Relaxed structures from a DFT study of these cases:
- Al on In's site with added H near the interface of amorphous HfO2 on amorphous In3GaZn2O8
- Al on In's site near the interface of amorphous HfO2 on amorphous In3GaZn2O8

They can include metastable forms and reference structures, such as a clean host or a free molecule. Learned potentials proposed many of the starting structures, and made any amorphous part.

A periodic cell (AlGa10HHf40In29O160Zn20, charge +3), relaxed in r2SCAN:
261
Lattice="11 0 0 0 11 0 0 0 26.6804" pbc="T T T"
In 1.705 9.238 0.248
O 4.33 5.729 0.343
O 5.029 0.019 0.518
Ga 0.83 4.077 0.74
O 3.453 8.255 0.74
In 9.621 1.833 0.944
O 10.51 5.398 0.933
Zn 5.034 1.889 1.049
O 0.388 7.794 1.143
O 6.98 5.313 1.429
Zn 6.894 7.399 1.407
O 7.396 9.64 1.467
O 8.843 7.343 1.6
In 9.586 9.398 1.787
In 1.876 0.951 1.93
O 0.564 2.609 1.918
In 4.845 9.509 1.948
O 0.674 10.226 1.892
O 1.925 5.038 2.005
In 3.639 6.509 2.118
Zn 7.194 0.454 2.153
In 8.86 5.272 2.33
O 3.542 2.167 2.383
Zn 5.871 4.128 2.415
Ga 0.71 6.446 2.402
O 9.204 0.412 2.479
O 6.376 2.286 2.498
O 9.11 3.211 2.765
O 5.378 7.617 2.766
O 3.109 10.417 2.95
Zn 2.996 3.789 3.274
O 2.09 7.322 3.33
O 4.57 5.018 3.484
O 5.789 10.735 3.501
O 10.5 5.905 3.685
In 1.498 9.248 3.654
Zn 4.255 0.892 3.772
Zn 7.697 2.435 3.937
O 10.252 9.109 3.912
In 10.951 3.425 3.95
O 7.886 5.655 4.243
O 0.638 1.321 4.272
In 9.934 0.149 4.508
In 5.815 6.574 4.613
In 9.255 7.388 4.685
O 1.843 3.866 4.824
O 7.3 8.104 4.945
O 8.014 0.733 4.958
In 6.666 9.983 5.247
O 3.516 1.43 5.431
O 9.774 3.702 5.644
O 3.874 6.917 5.636
O 7.02 3.133 5.662
O 1.82 9.272 5.744
Ga 8.076 4.667 5.838
In 2.606 5.286 6.115
In 1.547 1.333 6.164
Ga 3.396 8.532 6.286
O 4.75 9.781 6.291
O 6.29 5.517 6.359
O 10.704 0.075 6.56
O 9.933 7.955 6.595
Ga 4.278 0.506 6.829
In 7.597 1.495 6.94
Zn 5.44 3.682 6.868
Zn 0.317 9.231 6.986
O 7.4 10.424 7.172
O 5.53 1.699 7.413
O 0.98 5.543 7.375
O 8.787 5.356 7.474
In 10.524 4.001 7.643
O 3.778 4.394 7.556
O 2.726 0.384 7.807
O 0.841 2.323 7.921
Ga 9.199 7.067 7.972
O 9.05 2.389 8.082
Zn 6.439 6.095 8.145
O 2.993 8.059 8.172
In 10.323 0.673 8.53
H 3.793 7.621 8.54
O 7.559 7.567 8.766
O 6.283 4.245 8.892
Zn 1.434 6.576 8.876
O 0.621 9.634 8.968
In 6.978 9.698 9.019
Zn 2.12 2.072 9.346
Zn 5.391 1.454 9.409
O 10.541 7.097 9.369
In 2.774 9.986 9.378
O 4.999 10.519 9.488
In 4.274 4.615 9.599
O 9.011 10.13 9.607
O 7.255 1.341 9.698
In 7.985 3.433 9.758
O 9.998 4.318 9.814
O 5.03 6.68 9.833
O 3.95 2.578 9.89
Ga 10.302 8.897 10.185
O 2.613 6.032 10.349
O 10.383 1.223 10.505
O 2.343 0.53 10.719
Ga 9.72 5.947 10.816
In 6.854 7.083 10.971
O 3.614 8.973 11.048
O 1.567 3.038 11.124
O 6.63 9.134 11.103
In 8.445 0.64 11.23
O 7.915 5.327 11.2
Al 3.758 7.238 11.185
O 9.058 7.72 11.227
Ga 5.084 10.118 11.47
In 10.549 3.043 11.644
Zn 0.74 0.393 11.738
O 8.469 2.745 11.788
In 3.546 1.952 11.933
O 10.848 9.601 11.891
In 1.92 4.861 12.021
O 3.933 4.151 12.055
O 5.392 0.878 12.17
O 10.817 5.33 12.187
O 5.025 6.8 12.455
O 2.32 7.514 12.518
Zn 8.019 4.266 12.943
In 8.88 8.749 13.023
O 8.041 10.678 12.991
O 10.834 1.42 13.148
Ga 4.868 5.122 13.279
O 2.223 6.427 13.527
In 0.937 8.914 13.521
O 5.077 9.813 13.516
O 2.59 0.977 13.573
O 6.33 4.173 13.747
O 1.175 3.953 13.898
O 7.521 7.489 13.886
Zn 5.704 8.023 13.945
O 10.428 7.567 13.955
Hf 6.294 0.383 14.206
O 9.293 4.467 14.383
Hf 10.96 5.663 14.4
Zn 3.425 10.4 14.466
Hf 1.195 2.138 14.622
Zn 9.799 0.564 14.736
O 2.401 8.7 14.93
O 5.205 1.918 15.037
O 4.261 5.255 15.027
O 0.303 10.297 15.108
O 8.008 0.363 15.384
Zn 8.197 6.717 15.521
Hf 3.157 6.926 15.592
O 10.49 2.221 15.699
O 4.93 7.912 15.694
Hf 5.832 3.877 15.754
O 1.43 5.874 15.909
O 5.652 10.663 16.038
O 2.445 2.464 16.179
O 9.928 5.921 16.233
O 7.509 2.776 16.306
O 2.918 10.849 16.315
Hf 9.291 3.791 16.418
O 6.904 5.449 16.363
Hf 4.303 1.224 16.829
Hf 1.346 9.605 16.788
O 7.652 7.95 16.995
Hf 5.812 8.918 17.218
Hf 7.806 0.916 17.321
O 4.678 3.373 17.311
O 2.507 7.839 17.4
O 10.784 8.22 17.428
O 0.095 4.072 17.58
O 9.508 10.668 17.629
Hf 0.538 6.325 17.718
Hf 1.984 3.292 17.921
O 5.936 1.249 18.246
O 9.219 2.062 18.238
O 8.608 4.607 18.165
Hf 7.069 5.989 18.342
Hf 9.018 8.797 18.338
O 5.303 7.369 18.419
O 4.479 9.889 18.504
O 7.217 10.037 18.471
O 1.254 10.628 18.504
O 3.339 1.863 18.648
O 2.134 5.155 18.712
O 0.866 2.101 19.118
Hf 10.455 0.536 19.258
O 5.97 4.785 19.327
Hf 5.229 2.973 19.437
Hf 3.605 8.137 19.426
Hf 10.004 3.654 19.459
O 10.634 5.828 19.525
O 8.329 7.174 19.47
O 1.472 7.696 19.793
O 9.981 9.482 19.999
Hf 5.881 10.694 20.03
Hf 2.481 0.66 20.096
O 6.816 2.389 20.475
O 3.616 6.527 20.644
O 4.499 1.023 20.703
O 9.79 1.927 20.709
O 8.659 4.497 20.713
Hf 1.508 5.761 20.672
O 2.701 9.7 20.746
O 5.062 9.026 20.903
O 0.615 0.17 21.016
O 0.458 3.967 21.037
O 4.29 3.668 21.133
Hf 9.259 6.335 21.169
Hf 0.681 9.058 21.214
O 7.326 10.636 21.355
O 2.279 1.915 21.708
O 0.074 6.953 21.894
Hf 7.459 3.445 21.984
Hf 0.293 2.123 22.091
O 7.994 7.61 22.084
Hf 4.392 5.474 22.226
O 6.402 5.178 22.388
O 2.247 5.623 22.548
Hf 3.886 9.124 22.608
Hf 4.129 2.137 22.653
Hf 8.185 9.522 22.665
O 1.944 8.547 22.83
O 10.197 9.385 22.802
O 4.187 0.023 23.11
O 8.848 5.369 23.082
O 6.17 2.335 23.245
O 8.871 2.605 23.272
O 4.785 7.354 23.271
O 4.018 4.035 23.623
O 0.587 0.66 23.723
O 0.421 3.239 23.811
Hf 7.239 6.578 23.806
Hf 1.332 6.851 23.842
O 7.254 8.638 24.264
O 8.592 10.915 24.262
Hf 9.711 4.194 24.538
O 3.194 1.822 24.555
Hf 7.498 1.702 24.69
Hf 10.487 10.242 24.694
O 6.115 0.179 24.93
O 10.915 5.892 24.92
O 3.72 9.186 24.86
O 5.736 5.783 25
O 2.786 6.287 25.064
O 0.562 8.486 25.242
Hf 4.109 0.11 25.258
Hf 1.159 1.891 25.263
O 8.043 3.499 25.502
O 8.384 6.264 25.503
Hf 3.852 4.305 25.596
Hf 4.467 7.368 25.597
Hf 7.269 9.871 26.062
O 10.821 0.57 26.199
O 10.595 3.131 26.201
O 9.276 9.142 26.221
O 5.305 3.142 26.324
O 2.171 3.487 26.297
Zn 6.764 4.692 26.3
Hf 10.017 7.107 26.358
O 2.361 0.294 26.5
O 6.015 8.29 26.556
O 7.899 0.956 26.668

A periodic cell (AlGa10HHf40In29O160Zn20, charge +3), relaxed in r2SCAN:
261
Lattice="11 0 0 0 11 0 0 0 26.6804" pbc="T T T"
O 4.328 5.737 0.345
In 1.699 9.243 0.252
O 5.032 0.031 0.507
Ga 0.823 4.088 0.737
O 3.453 8.263 0.73
In 9.62 1.841 0.945
O 10.497 5.404 0.927
Zn 5.043 1.899 1.052
O 0.378 7.802 1.138
O 6.98 5.313 1.431
Zn 6.883 7.395 1.409
O 7.385 9.66 1.469
O 8.831 7.352 1.582
In 9.579 9.403 1.786
In 1.876 0.968 1.907
O 0.56 2.617 1.91
In 4.851 9.521 1.938
O 0.666 10.24 1.883
O 1.92 5.061 1.987
In 3.635 6.525 2.12
Zn 7.193 0.463 2.187
In 8.856 5.291 2.345
O 3.541 2.188 2.376
Zn 5.866 4.147 2.436
Ga 0.706 6.462 2.405
O 9.199 0.42 2.473
O 6.382 2.304 2.497
O 9.116 3.229 2.77
O 5.376 7.631 2.766
O 3.11 10.439 2.903
Zn 2.989 3.81 3.263
O 2.083 7.346 3.321
O 4.565 5.042 3.495
O 5.771 10.748 3.509
In 1.504 9.277 3.645
O 10.489 5.934 3.685
Zn 4.229 0.901 3.767
Zn 7.698 2.479 3.939
O 10.236 9.116 3.901
In 10.948 3.429 3.968
O 0.614 1.334 4.275
O 7.877 5.684 4.258
In 9.913 0.15 4.505
In 5.784 6.616 4.641
In 9.244 7.412 4.699
O 1.833 3.92 4.793
O 7.992 0.763 4.938
O 7.289 8.134 4.957
In 6.631 10.004 5.26
O 3.493 1.414 5.433
O 3.834 6.962 5.644
O 7.013 3.179 5.666
O 9.759 3.724 5.655
O 1.835 9.429 5.701
Ga 8.074 4.713 5.865
In 2.596 5.309 6.114
In 1.527 1.234 6.161
O 6.299 5.579 6.386
Ga 3.327 8.544 6.396
O 4.744 9.772 6.358
O 10.662 0.052 6.549
O 9.947 7.95 6.614
Ga 4.275 0.511 6.83
In 7.608 1.528 6.915
Zn 5.458 3.707 6.864
Zn 0.361 9.215 6.991
O 7.441 10.45 7.156
O 5.543 1.694 7.404
O 0.988 5.52 7.404
O 3.784 4.378 7.522
O 8.797 5.356 7.517
In 10.546 3.995 7.647
O 2.74 0.424 7.85
O 0.828 2.287 7.91
Ga 9.196 7.071 7.99
O 9.05 2.389 8.092
O 2.66 8.179 8.108
Zn 6.34 6.17 8.174
In 10.315 0.671 8.523
Zn 1.515 6.719 8.773
O 7.554 7.599 8.803
O 6.282 4.265 8.879
In 6.934 9.695 8.96
O 0.466 9.753 8.993
Zn 2.156 2.009 9.294
In 2.697 9.905 9.319
Zn 5.396 1.465 9.394
O 10.532 7.13 9.403
O 5.027 10.507 9.505
In 4.261 4.612 9.556
O 7.24 1.42 9.75
O 8.883 10.135 9.708
In 7.99 3.468 9.753
O 10.03 4.304 9.83
O 3.948 2.576 9.88
O 5.128 6.646 9.888
Ga 10.225 8.917 10.202
O 2.659 6.016 10.309
O 10.409 1.211 10.509
O 2.388 0.463 10.721
Ga 9.764 5.946 10.811
In 6.896 7.015 11.023
O 3.568 8.942 11.031
O 1.596 3.012 11.127
Al 3.813 7.211 11.123
In 8.477 0.698 11.232
O 7.975 5.284 11.217
O 6.493 9.107 11.194
O 9.008 7.716 11.287
Ga 4.901 10.182 11.452
In 10.582 3.037 11.639
Zn 0.765 0.374 11.725
O 8.512 2.74 11.825
H 7.115 9.601 11.843
In 3.518 1.987 11.92
O 10.838 9.575 11.923
In 1.937 4.879 11.969
O 3.937 4.152 12.065
O 5.34 0.877 12.177
O 10.854 5.347 12.194
O 5.061 6.802 12.466
O 2.368 7.459 12.515
O 7.861 10.465 12.796
Zn 8.048 4.246 12.969
In 9.029 8.699 13.138
O 10.852 1.387 13.154
Ga 4.875 5.12 13.28
O 2.276 6.39 13.543
In 1.041 8.892 13.479
O 5.049 9.812 13.531
O 2.596 0.963 13.564
O 6.341 4.162 13.735
O 1.209 3.937 13.873
O 7.559 7.503 13.912
Zn 5.725 8.027 13.948
O 10.548 7.545 14.001
Hf 6.277 0.375 14.189
O 9.329 4.446 14.391
Hf 0.013 5.623 14.416
Zn 3.421 10.408 14.479
Hf 1.233 2.135 14.612
Zn 9.893 0.55 14.79
O 2.446 8.676 14.937
O 5.191 1.896 15.027
O 4.292 5.238 15.039
O 0.349 10.25 15.091
O 8.058 0.351 15.244
Zn 8.211 6.677 15.535
Hf 3.188 6.902 15.605
O 10.539 2.209 15.712
Hf 5.846 3.853 15.741
O 4.958 7.904 15.697
O 1.469 5.831 15.929
O 5.756 10.682 16.068
O 2.47 2.455 16.176
O 9.953 5.898 16.238
O 7.527 2.73 16.257
O 2.957 10.829 16.325
Hf 9.302 3.763 16.422
O 6.921 5.416 16.364
Hf 4.329 1.213 16.848
Hf 1.373 9.572 16.789
O 7.664 7.923 16.992
Hf 7.807 0.865 17.249
Hf 5.83 8.899 17.228
O 4.716 3.349 17.311
O 2.532 7.824 17.404
O 10.805 8.201 17.422
O 0.095 4.051 17.587
O 9.512 10.641 17.57
Hf 0.549 6.303 17.725
Hf 1.982 3.275 17.918
O 9.201 2.025 18.21
O 8.605 4.576 18.157
O 5.968 1.237 18.251
Hf 7.075 5.971 18.346
Hf 9.032 8.775 18.326
O 5.318 7.355 18.425
O 4.497 9.883 18.496
O 7.239 10.017 18.466
O 1.257 10.614 18.486
O 3.348 1.856 18.646
O 2.14 5.132 18.716
O 0.867 2.078 19.104
Hf 10.451 0.518 19.232
O 5.972 4.78 19.337
Hf 5.241 2.964 19.446
Hf 3.615 8.129 19.434
Hf 9.996 3.631 19.457
O 10.636 5.813 19.52
O 8.338 7.158 19.463
O 1.476 7.682 19.787
O 9.987 9.48 19.975
Hf 5.896 10.694 20.025
Hf 2.481 0.653 20.093
O 6.82 2.388 20.488
O 3.618 6.517 20.641
O 4.505 1.017 20.696
O 9.791 1.906 20.688
O 8.656 4.487 20.704
Hf 1.509 5.747 20.675
O 2.703 9.693 20.736
O 5.066 9.026 20.898
O 0.613 0.158 20.998
O 0.453 3.951 21.027
O 4.288 3.664 21.133
Hf 9.26 6.324 21.171
Hf 0.684 9.05 21.209
O 7.335 10.631 21.349
O 2.276 1.906 21.7
O 0.075 6.947 21.887
Hf 7.458 3.451 21.994
Hf 0.287 2.108 22.085
O 8 7.605 22.08
Hf 4.39 5.473 22.232
O 6.399 5.181 22.387
O 2.242 5.62 22.548
Hf 3.89 9.124 22.609
Hf 4.129 2.137 22.652
Hf 8.187 9.518 22.665
O 1.946 8.545 22.821
O 10.2 9.381 22.792
O 4.188 0.024 23.102
O 8.843 5.359 23.071
O 6.168 2.337 23.243
O 8.879 2.599 23.261
O 4.786 7.353 23.263
O 4.016 4.035 23.625
O 0.587 0.657 23.713
O 0.421 3.236 23.799
Hf 7.235 6.58 23.806
Hf 1.332 6.853 23.845
O 7.249 8.638 24.26
O 8.596 10.913 24.251
O 3.191 1.821 24.547
Hf 9.713 4.194 24.533
Hf 7.503 1.699 24.684
Hf 10.488 10.242 24.691
O 3.727 9.188 24.85
O 6.118 0.179 24.92
O 10.912 5.893 24.914
O 5.734 5.787 25.002
O 2.787 6.291 25.061
O 0.563 8.488 25.237
Hf 4.11 0.113 25.254
Hf 1.157 1.895 25.254
O 8.035 3.506 25.48
O 8.383 6.266 25.491
Hf 3.85 4.312 25.601
Hf 4.467 7.373 25.6
Hf 7.268 9.881 26.066
O 10.82 0.576 26.188
O 10.591 3.136 26.192
O 9.272 9.149 26.216
O 5.301 3.147 26.319
O 2.165 3.491 26.292
Zn 6.762 4.688 26.304
Hf 10.01 7.109 26.357
O 2.358 0.296 26.487
O 6.016 8.296 26.556
O 7.905 0.965 26.653

A periodic cell (AlGa10HHf40In29O160Zn20, charge +3), relaxed in r2SCAN:
261
Lattice="11 0 0 0 11 0 0 0 26.6804" pbc="T T T"
O 4.332 5.723 0.338
In 1.705 9.236 0.252
O 5.038 0.014 0.513
Ga 0.831 4.074 0.735
O 3.455 8.25 0.735
In 9.626 1.826 0.939
O 10.51 5.394 0.925
Zn 5.029 1.888 1.042
O 0.386 7.79 1.137
O 6.978 5.303 1.424
Zn 6.893 7.388 1.401
O 7.401 9.631 1.462
O 8.842 7.337 1.585
In 9.591 9.391 1.784
In 1.876 0.949 1.93
O 0.563 2.605 1.91
In 4.847 9.504 1.943
O 0.68 10.218 1.902
O 1.924 5.036 1.999
Zn 7.19 0.442 2.139
In 3.639 6.504 2.112
In 8.861 5.271 2.32
O 3.542 2.168 2.381
Zn 5.875 4.126 2.428
Ga 0.709 6.445 2.399
O 9.204 0.41 2.473
O 6.378 2.281 2.478
O 9.115 3.21 2.768
O 5.381 7.613 2.763
O 3.117 10.419 2.934
Zn 2.992 3.788 3.273
O 2.09 7.315 3.324
O 4.567 5.016 3.488
O 5.791 10.729 3.501
O 10.498 5.904 3.681
In 1.521 9.244 3.668
Zn 4.253 0.886 3.77
Zn 7.705 2.39 3.906
In 10.951 3.425 3.947
O 10.246 9.097 3.902
O 7.883 5.67 4.221
O 0.637 1.327 4.267
In 9.941 0.135 4.502
In 5.781 6.588 4.627
In 9.247 7.391 4.688
O 1.834 3.878 4.817
O 8.015 0.707 4.953
O 7.284 8.087 5.002
In 6.642 9.973 5.26
O 3.524 1.45 5.426
O 7.027 3.107 5.619
O 9.785 3.724 5.656
O 3.85 6.939 5.65
O 1.842 9.322 5.736
Ga 8.087 4.642 5.777
In 2.571 5.319 6.101
In 1.545 1.336 6.16
O 6.272 5.446 6.315
O 4.739 9.782 6.319
Ga 3.365 8.52 6.425
O 10.689 0.093 6.55
O 9.966 7.974 6.585
Ga 4.273 0.51 6.824
Zn 5.386 3.649 6.753
In 7.604 1.493 6.924
Zn 0.353 9.261 6.985
O 7.401 10.427 7.177
O 5.534 1.714 7.401
O 8.753 5.404 7.448
O 0.981 5.551 7.413
O 3.756 4.354 7.498
In 10.522 4.017 7.665
O 2.728 0.428 7.819
O 0.818 2.326 7.916
Ga 9.268 7.099 7.979
O 9.023 2.413 8.089
Zn 6.72 5.967 8.059
O 2.909 8.114 8.212
In 10.313 0.683 8.529
Zn 1.549 6.753 8.778
O 7.585 7.551 8.783
O 6.25 4.325 8.995
O 0.554 9.722 8.968
In 6.964 9.697 9.014
H 4.574 7.352 9.069
Zn 2.119 2.026 9.318
In 2.767 9.943 9.345
Zn 5.37 1.448 9.394
O 10.585 7.128 9.377
In 4.205 4.606 9.524
O 4.997 10.511 9.493
O 8.969 10.144 9.634
O 7.227 1.371 9.722
In 7.959 3.429 9.791
O 9.966 4.333 9.807
O 4.965 6.843 9.815
O 3.935 2.576 9.875
Ga 10.291 8.928 10.188
O 2.652 6.007 10.36
O 10.355 1.235 10.508
O 2.343 0.507 10.695
Ga 9.748 5.962 10.806
In 6.909 7.117 10.995
O 1.551 3.013 11.114
O 3.581 9.003 11.104
O 6.615 9.137 11.103
In 8.425 0.645 11.237
O 7.921 5.35 11.21
O 9.077 7.731 11.234
Al 3.675 7.273 11.259
Ga 5.067 10.123 11.474
Zn 0.738 0.403 11.715
In 10.538 3.043 11.653
O 8.461 2.754 11.811
In 3.532 1.935 11.918
O 10.842 9.615 11.9
In 1.919 4.832 12.006
O 3.921 4.112 12.069
O 5.383 0.874 12.178
O 10.822 5.326 12.183
O 5.023 6.77 12.403
O 2.269 7.499 12.53
Zn 8.022 4.29 12.95
In 8.894 8.758 13.038
O 8.031 10.673 12.995
O 10.831 1.412 13.148
Ga 4.861 5.099 13.267
O 2.209 6.407 13.526
In 0.93 8.943 13.532
O 5.084 9.8 13.52
O 2.584 0.959 13.568
O 6.332 4.176 13.748
O 1.172 3.943 13.895
O 7.524 7.468 13.853
Zn 5.709 8.007 13.932
O 10.435 7.573 13.963
Hf 6.291 0.379 14.206
O 9.299 4.474 14.383
Hf 10.972 5.664 14.399
Zn 3.432 10.393 14.465
Hf 1.195 2.127 14.619
Zn 9.794 0.572 14.735
O 2.404 8.693 14.924
O 5.206 1.918 15.038
O 4.263 5.259 15.017
O 0.304 10.307 15.12
O 8.006 0.361 15.386
Zn 8.198 6.713 15.51
Hf 3.16 6.925 15.596
O 10.49 2.221 15.697
O 4.938 7.905 15.682
Hf 5.833 3.876 15.752
O 1.438 5.867 15.911
O 5.647 10.66 16.035
O 2.446 2.458 16.176
O 9.935 5.923 16.231
O 7.511 2.777 16.303
O 2.921 10.844 16.312
Hf 9.295 3.793 16.415
O 6.907 5.45 16.358
Hf 4.302 1.224 16.827
Hf 1.351 9.605 16.794
O 7.659 7.953 16.978
Hf 5.816 8.916 17.211
Hf 7.808 0.918 17.321
O 4.675 3.375 17.308
O 2.516 7.84 17.399
O 10.789 8.219 17.426
O 0.097 4.07 17.578
O 9.509 10.669 17.628
Hf 0.538 6.321 17.716
Hf 1.986 3.29 17.917
O 5.936 1.248 18.241
O 9.22 2.062 18.238
O 8.611 4.608 18.16
Hf 7.072 5.988 18.337
Hf 9.021 8.797 18.332
O 5.307 7.367 18.411
O 4.482 9.886 18.5
O 7.217 10.034 18.464
O 1.257 10.627 18.504
O 3.341 1.861 18.646
O 2.135 5.153 18.709
O 0.868 2.1 19.115
Hf 10.456 0.536 19.258
O 5.973 4.784 19.321
Hf 5.23 2.972 19.434
Hf 3.61 8.134 19.425
Hf 10.007 3.654 19.457
O 10.636 5.827 19.522
O 8.332 7.174 19.463
O 1.476 7.694 19.789
O 9.985 9.48 19.994
Hf 5.882 10.69 20.026
Hf 2.483 0.659 20.095
O 6.818 2.388 20.47
O 3.621 6.523 20.639
O 4.502 1.021 20.7
O 9.791 1.926 20.708
O 8.659 4.496 20.707
Hf 1.511 5.759 20.67
O 2.704 9.699 20.743
O 5.065 9.023 20.899
O 0.616 0.168 21.014
O 0.459 3.966 21.033
O 4.291 3.666 21.129
Hf 9.26 6.334 21.165
Hf 0.684 9.056 21.211
O 7.329 10.632 21.347
O 2.281 1.914 21.705
O 0.077 6.951 21.89
Hf 7.462 3.442 21.98
Hf 0.295 2.122 22.09
O 7.994 7.607 22.079
Hf 4.394 5.472 22.223
O 6.404 5.173 22.384
O 2.249 5.623 22.544
Hf 4.132 2.134 22.65
Hf 3.888 9.122 22.606
Hf 8.187 9.52 22.661
O 1.946 8.546 22.826
O 10.199 9.38 22.797
O 4.189 0.02 23.106
O 8.851 5.366 23.076
O 6.173 2.332 23.239
O 8.875 2.602 23.268
O 4.788 7.351 23.266
O 4.018 4.031 23.617
O 0.588 0.657 23.72
O 0.424 3.236 23.808
Hf 7.241 6.574 23.802
Hf 1.334 6.849 23.84
O 7.255 8.634 24.259
O 8.595 10.912 24.255
Hf 9.713 4.191 24.534
O 3.196 1.818 24.551
Hf 7.5 1.698 24.686
Hf 10.49 10.238 24.69
O 6.118 0.174 24.923
O 10.916 5.889 24.914
O 3.726 9.183 24.855
O 5.737 5.779 24.995
O 2.788 6.283 25.06
O 0.566 8.484 25.239
Hf 4.112 0.106 25.255
Hf 1.162 1.886 25.26
O 8.044 3.495 25.496
O 8.385 6.26 25.496
Hf 3.853 4.3 25.591
Hf 4.468 7.364 25.592
Hf 7.271 9.866 26.057
O 10.827 0.562 26.197
O 10.595 3.125 26.194
O 9.278 9.14 26.214
O 5.304 3.131 26.308
O 2.171 3.484 26.292
Zn 6.76 4.682 26.297
Hf 10.017 7.104 26.352
O 2.365 0.29 26.499
O 6.017 8.284 26.551
O 7.903 0.95 26.662
